Relaxed crystal structures

Ca5Al2Si2N8 (Pbcn), relaxed in r2SCAN:
{"group": "Pbcn", "cell": {"a": 9.225, "b": 6.141, "c": 15.448}, "sites": [["Ca", "4c", 0, 0.1384, 0.25], ["Ca", "8d", 0.141, 0.1259, 0.5748], ["Ca", "8d", 0.1976, 0.1698, 0.8964], ["Al", "8d", 0.1451, 0.411, 0.737], ["Si", "8d", 0.0065, 0.4064, 0.4294], ["N", "8d", 0.0188, 0.4275, 0.8385], ["N", "8d", 0.0466, 0.1409, 0.4097], ["N", "8d", 0.1409, 0.4858, 0.0052], ["N", "8d", 0.2242, 0.1362, 0.7328]]}

Cd3Al2Si3O12 (Ia-3d), relaxed in r2SCAN:
{"group": "Ia-3d", "cell": {"a": 11.824}, "sites": [["Cd", "24c", 0.125, 0, 0.25], ["Al", "16a", 0, 0, 0], ["Si", "24d", 0.375, 0, 0.25], ["O", "96h", 0.0379, 0.0446, 0.651]]}

Ba3Al4Sb2Si4O22 (P-3), relaxed in r2SCAN:
{"group": "P-3", "cell": {"a": 5.317, "c": 21.321}, "sites": [["Ba", "2c", 0, 0, 0.1366], ["Ba", "1b", 0, 0, 0.5], ["Sb", "2d", "1/3", "2/3", 0], ["Si", "2d", "1/3", "2/3", 0.2377], ["Al", "2d", "1/3", "2/3", 0.3922], ["Si", "2d", "1/3", "2/3", 0.6038], ["Al", "2d", "1/3", "2/3", 0.7581], ["O", "2d", "1/3", "2/3", 0.3123], ["O", "2d", "1/3", "2/3", 0.6782], ["O", "6g", 0.3821, 0.0001, 0.0523], ["O", "6g", 0.5498, 0.9893, 0.2093], ["O", "6g", 0.4412, 0.0113, 0.4243]]}

Ba3In6Al6Si6O32F2 (P-1), relaxed in r2SCAN:
{"group": "P-1", "cell": {"a": 5.4, "b": 5.38, "c": 30.501, "alpha": 88.41, "beta": 88.39, "gamma": 120.02}, "sites": [["Ba", "1h", 0.5, 0.5, 0.5], ["Ba", "2i", 0.5809, 0.5758, 0.2461], ["In", "2i", 0.3285, 0.6622, 0.0125], ["In", "2i", 0.9811, 0.9806, 0.0747], ["In", "2i", 0.6413, 0.3039, 0.088], ["Si", "2i", 0.2711, 0.9371, 0.1767], ["Si", "2i", 0.892, 0.2244, 0.3182], ["Si", "2i", 0.1909, 0.8557, 0.4286], ["Al", "2i", 0.9455, 0.2648, 0.1749], ["Al", "2i", 0.2258, 0.8908, 0.3205], ["Al", "2i", 0.8573, 0.1893, 0.4263], ["F", "2i", 0.6714, 0.6484, 0.1232], ["O", "2i", 0.356, 0.3159, 0.0408], ["O", "2i", 0.6631, 0.022, 0.0398], ["O", "2i", 0.9508, 0.63, 0.0402], ["O", "2i", 0.28, 0.9731, 0.1234], ["O", "2i", 0.9565, 0.2659, 0.1185], ["O", "2i", 0.1524, 0.6084, 0.195], ["O", "2i", 0.5904, 0.1351, 0.195], ["O", "2i", 0.0667, 0.0473, 0.199], ["O", "2i", 0.003, 0.5523, 0.2985], ["O", "2i", 0.5775, 0.0143, 0.2984], ["O", "2i", 0.1164, 0.1275, 0.2991], ["O", "2i", 0.8732, 0.2073, 0.3703], ["O", "2i", 0.2083, 0.8723, 0.3765], ["O", "2i", 0.0785, 0.5276, 0.4482], ["O", "2i", 0.5057, 0.0645, 0.4482], ["O", "2i", 0.9694, 0.9555, 0.448]]}

Ba3In8Al6Si6O35F2 (C2), relaxed in r2SCAN:
{"group": "C2", "cell": {"a": 9.34, "b": 5.411, "c": 32.892, "beta": 90.14}, "sites": [["Ba", "2b", 0, 0.3304, 0.5], ["Ba", "4c", 0.9963, 0.3324, 0.2651], ["In", "4c", 0.0002, 0.0003, 0.0483], ["In", "4c", 0.8337, 0.5005, 0.0262], ["In", "4c", 0.1697, 0.5029, 0.1069], ["In", "4c", 0.3338, 0.0041, 0.1187], ["Si", "4c", 0.1656, 0.8304, 0.2009], ["Si", "4c", 0.3324, 0.3313, 0.3316], ["Si", "4c", 0.1664, 0.8314, 0.4338], ["Al", "4c", 0.3291, 0.3405, 0.1994], ["Al", "4c", 0.1659, 0.8319, 0.3337], ["Al", "4c", 0.3329, 0.3309, 0.4317], ["F", "4c", 0.011, 0.3681, 0.1516], ["O", "2a", 0, 0.2947, 0], ["O", "4c", 0.1473, 0.8534, -0.0003], ["O", "4c", 0.8309, 0.2043, 0.0749], ["O", "4c", 0.1846, 0.1595, 0.0741], ["O", "4c", 0.9898, 0.6432, 0.0748], ["O", "4c", 0.1751, 0.8133, 0.1516], ["O", "4c", 0.3192, 0.3419, 0.1471], ["O", "4c", 0.0043, 0.8767, 0.2177], ["O", "4c", 0.2667, 0.0544, 0.218], ["O", "4c", 0.2252, 0.5752, 0.2215], ["O", "4c", 0.993, 0.777, 0.3134], ["O", "4c", 0.2248, 0.1178, 0.3134], ["O", "4c", 0.2799, 0.6001, 0.314], ["O", "4c", 0.3328, 0.3292, 0.3799], ["O", "4c", 0.1659, 0.8322, 0.3855], ["O", "4c", 0.0058, 0.8839, 0.4519], ["O", "4c", 0.2732, 0.0458, 0.452], ["O", "4c", 0.2206, 0.5641, 0.4518]]}

Na8Al6Si6O24S (P23), relaxed in r2SCAN:
{"group": "P23", "cell": {"a": 8.989}, "sites": [["S", "1a", 0, 0, 0], ["Na", "4e", 0.1907, 0.1907, 0.1907], ["Na", "4e", 0.7977, 0.7977, 0.7977], ["Al", "6g", 0.2523, 0, 0.5], ["Si", "6h", 0.2475, 0.5, 0], ["O", "12j", 0.1399, 0.1478, 0.4455], ["O", "12j", 0.6551, 0.6435, 0.9493]]}

BaCd3Al2Si2O10F2 (C2), relaxed in r2SCAN:
{"group": "C2", "cell": {"a": 5.569, "b": 9.563, "c": 10.336, "beta": 104.23}, "sites": [["Ba", "2a", 0, -0.0021, 0], ["Cd", "2b", 0, 0.5026, 0.5], ["Cd", "2b", 0, 0.8364, 0.5], ["Cd", "2b", 0, 0.167, 0.5], ["Si", "4c", 0.537, 0.1665, 0.2055], ["Al", "4c", 0.5416, 0.8327, 0.2105], ["O", "4c", 0.5027, 0.0061, 0.1476], ["O", "4c", 0.7504, 0.2485, 0.1501], ["O", "4c", 0.7699, 0.7456, 0.1478], ["O", "4c", 0.6099, 0.1652, 0.368], ["O", "4c", 0.6222, 0.8358, 0.383], ["F", "4c", 0.1026, 0.0051, 0.3598]]}
